Relaxed point defects in NaBiS2 (Fdd2)

Each is one defect in a periodic cell, named by the atoms that it adds and removes. Nearby atoms may have rearranged, and its site needn't be the most stable one. Unless it was free, the lattice is the bulk crystal's, which may come from another functional.

One Bi vacancy (Bi15Na16S32, net moment 1 μB), relaxed in r2SCAN:
63
Lattice="8.1214 0 8.1543 8.1214 0 -8.1543 -24.3642 11.6464 0" pbc="T T T"
Bi -4.053 5.836 -8.057
Bi 2.04 2.894 -5.991
Bi -10.189 8.74 -5.985
S 3.962 2.79 -4.21
S 0.106 2.972 -4.191
S -8.241 8.681 -4.211
S -12.096 8.823 -4.195
Na 8.077 0.012 -4.133
Na -4.054 5.813 -4.12
Bi -0.031 5.844 -3.958
Bi -8.182 5.861 -3.977
S -1.96 5.77 -2.198
S -6.169 6.039 -2.188
S -14.138 11.578 -2.193
S 5.928 0.06 -2.141
Na 2 3.09 -2.038
Na -10.153 8.786 -2.034
Bi 6.069 2.883 -1.935
Bi -14.227 8.76 -1.94
Bi -1.927 2.918 -1.846
Bi -6.187 8.677 -1.748
S 4.134 2.973 -0.159
S 8.01 2.815 -0.15
S -3.977 3.005 -0.123
S -0.07 2.999 -0.135
Na -0.02 5.834 -0.056
S -12.306 8.632 -0.125
S -8.089 8.566 -0.103
S -4.177 8.632 -0.095
S -16.157 8.824 -0.142
S -23.31 11.432 -0.075
Na 12.203 0.006 -0.022
Na -8.132 5.736 -0.02
Na -20.284 11.611 0.008
Bi -4.037 5.776 0.142
Bi -16.239 11.63 0.096
S 1.9 0.005 1.764
S 10.009 0.058 1.938
S -5.983 5.693 1.905
S 2.12 5.701 1.902
S -10.272 5.915 1.894
S -2.109 5.915 1.937
S -18.199 11.562 1.872
Na -1.983 2.864 1.969
Na 6.071 2.916 2.012
Na -14.231 8.739 2.021
Na -6.126 8.673 2.014
Bi 1.971 2.969 2.098
Bi -10.16 8.755 2.142
S -10.332 11.589 2.184
S 3.911 2.838 3.899
S -8.227 8.649 3.947
S -12.074 8.768 3.914
Na 7.986 0.027 3.974
S 0.1 3.047 3.953
Na -4.067 5.823 4.042
Bi -12.053 11.582 4.02
Bi 4.117 0.045 4.223
S 5.977 0.095 5.974
S -1.956 5.715 5.979
S -6.195 5.957 5.952
Na 2.041 2.878 6.076
Na -10.186 8.712 6.087
